Relaxed crystal structures

NaHf3N4 (R-3m), relaxed in PBEsol:
{"group": "R-3m", "cell": {"a": 3.207, "c": 32.751}, "sites": [["Hf", "3a", 0, 0, 0], ["Hf", "6c", 0, 0, 0.2505], ["N", "6c", 0, 0, 0.3726], ["N", "6c", 0, 0, 0.1132], ["Na", "3b", 0, 0, 0.5]]}

K3Hf6N8 (P-31m), relaxed in r2SCAN:
{"group": "P-31m", "cell": {"a": 5.683, "c": 8.998}, "sites": [["Hf", "6k", 0.3479, 0, 0.1571], ["N", "6k", 0.6722, 0, 0.2612], ["N", "2c", "1/3", "2/3", 0], ["K", "1b", 0, 0, 0.5], ["K", "2d", "1/3", "2/3", 0.5]]}

K5Hf12N18 (P2/m), relaxed in r2SCAN:
{"group": "P2/m", "cell": {"a": 5.636, "b": 9.762, "c": 9.106, "beta": 90.08}, "sites": [["N", "1a", 0, 0, 0], ["N", "2i", 0, 0.3348, 0], ["N", "1e", 0.5, 0.5, 0], ["N", "2j", 0.5, 0.1681, 0], ["Hf", "2m", 0.3311, 0, 0.1558], ["Hf", "4o", 0.3343, 0.3334, 0.1552], ["Hf", "2n", 0.8355, 0.5, 0.1577], ["Hf", "4o", 0.8337, 0.166, 0.1574], ["N", "2m", 0.6639, 0, 0.2574], ["N", "4o", 0.6674, 0.3331, 0.262], ["N", "2n", 0.1677, 0.5, 0.2624], ["N", "4o", 0.1686, 0.1681, 0.2574], ["K", "2k", 0, 0.3131, 0.5], ["K", "1h", 0.5, 0.5, 0.5], ["K", "2l", 0.5, 0.1539, 0.5]]}

Hf4SbN4Te (P2/m), relaxed in r2SCAN:
{"group": "P2/m", "cell": {"a": 6.299, "b": 3.598, "c": 7.218, "beta": 89.96}, "sites": [["Hf", "2m", 0.3344, 0, 0.1807], ["Hf", "2n", 0.8318, 0.5, 0.1771], ["N", "2m", 0.3335, 0, 0.8783], ["N", "2n", 0.8355, 0.5, 0.8755], ["Te", "1c", 0, 0, 0.5], ["Sb", "1h", 0.5, 0.5, 0.5]]}

Hf7N7Te3 (P-3), relaxed in r2SCAN:
{"group": "P-3", "cell": {"a": 9.65, "c": 7.043}, "sites": [["Hf", "6g", 0.1918, 0.2397, 0.1761], ["Hf", "6g", 0.477, 0.0949, 0.1817], ["Hf", "2d", "1/3", "2/3", 0.1786], ["N", "6g", 0.1885, 0.2355, 0.8711], ["N", "6g", 0.4766, 0.0957, 0.8767], ["N", "2d", "1/3", "2/3", 0.8721], ["Te", "6g", 0.2788, 0.8588, 0.4998]]}

Hf5N4Te3 (P-6m2), relaxed in r2SCAN:
{"group": "P-6m2", "cell": {"a": 3.692, "c": 17.816}, "sites": [["Hf", "1c", "1/3", "2/3", 0], ["Te", "2g", 0, 0, 0.1077], ["Hf", "2h", "1/3", "2/3", 0.235], ["N", "2i", "2/3", "1/3", 0.2553], ["N", "2h", "1/3", "2/3", 0.3539], ["Hf", "2i", "2/3", "1/3", 0.376], ["Te", "1b", 0, 0, 0.5]]}

Hf2N2Te (P-3m1), relaxed in PBEsol:
{"group": "P-3m1", "cell": {"a": 3.633, "c": 7.001}, "sites": [["Hf", "2d", "1/3", "2/3", 0.1804], ["N", "2d", "1/3", "2/3", 0.8735], ["Te", "1b", 0, 0, 0.5]]}

Hf2N2Te (I4/mmm), relaxed in PBEsol:
{"group": "I4/mmm", "cell": {"a": 3.748, "c": 11.861}, "sites": [["Hf", "4e", 0, 0, 0.3305], ["N", "4d", 0, 0.5, 0.25], ["Te", "2a", 0, 0, 0]]}

Hf7N7Te3 (P-6m2), relaxed in PBEsol:
{"group": "P-6m2", "cell": {"a": 3.642, "c": 23.329}, "sites": [["Hf", "1c", "1/3", "2/3", 0], ["N", "1e", "2/3", "1/3", 0], ["N", "2h", "1/3", "2/3", 0.0912], ["Hf", "2i", "2/3", "1/3", 0.1076], ["Te", "2g", 0, 0, 0.1998], ["Hf", "2h", "1/3", "2/3", 0.2986], ["N", "2i", "2/3", "1/3", 0.3129], ["N", "2h", "1/3", "2/3", 0.3892], ["Hf", "2i", "2/3", "1/3", 0.4056], ["Te", "1b", 0, 0, 0.5]]}

Hf5N4Te4 (P2/m), relaxed in PBEsol:
{"group": "P2/m", "cell": {"a": 6.368, "b": 3.66, "c": 10.887, "beta": 103.33}, "sites": [["Hf", "2m", 0.7135, 0, 0.1244], ["Hf", "2n", 0.2127, 0.5, 0.113], ["N", "2m", 0.3616, 0, 0.0788], ["N", "2n", 0.8719, 0.5, 0.0866], ["Te", "2m", 0.1472, 0, 0.3411], ["Te", "2n", 0.6093, 0.5, 0.3217], ["Hf", "1f", 0, 0.5, 0.5]]}

Hf4AsN4Te (P2/m), relaxed in r2SCAN:
{"group": "P2/m", "cell": {"a": 6.249, "b": 3.584, "c": 7.025, "beta": 90.21}, "sites": [["Hf", "2m", 0.3384, 0, 0.1915], ["Hf", "2n", 0.8301, 0.5, 0.1793], ["N", "2m", 0.3337, 0, 0.877], ["N", "2n", 0.8335, 0.5, 0.8716], ["Te", "1c", 0, 0, 0.5], ["As", "1h", 0.5, 0.5, 0.5]]}

Hf4AsN4Te (Pmmm), relaxed in r2SCAN:
{"group": "Pmmm", "cell": {"a": 3.646, "b": 8.139, "c": 12.359}, "sites": [["Hf", "4u", 0, 0.243, 0.1734], ["Hf", "2s", 0.5, 0, 0.3158], ["Hf", "2t", 0.5, 0.5, 0.3082], ["N", "4v", 0.5, 0.2493, 0.264], ["N", "2q", 0, 0, 0.2288], ["N", "2r", 0, 0.5, 0.2142], ["As", "2o", 0.5, 0.1574, 0], ["Te", "1c", 0, 0, 0.5], ["Te", "1g", 0, 0.5, 0.5]]}

Hf4AsN4Te (Pmma), relaxed in r2SCAN:
{"group": "Pmma", "cell": {"a": 13.969, "b": 3.591, "c": 6.255}, "sites": [["Hf", "4i", 0.0964, 0, 0.3378], ["Hf", "4j", 0.0901, 0.5, 0.8291], ["N", "4i", 0.939, 0, 0.3343], ["N", "4j", 0.9354, 0.5, 0.8336], ["Te", "2e", 0.25, 0, -0.0073], ["As", "2f", 0.25, 0.5, 0.5053]]}

Hf4AsN4Te (P2/c), relaxed in r2SCAN:
{"group": "P2/c", "cell": {"a": 7.023, "b": 7.19, "c": 6.232, "beta": 89.97}, "sites": [["Hf", "4g", 0.1894, 0.1207, 0.5807], ["Hf", "4g", 0.1814, 0.6287, 0.5848], ["N", "4g", 0.8752, 0.1251, 0.5851], ["N", "4g", 0.8733, 0.6251, 0.5824], ["As", "2f", 0.5, 0.1173, 0.25], ["Te", "2f", 0.5, 0.6283, 0.25]]}
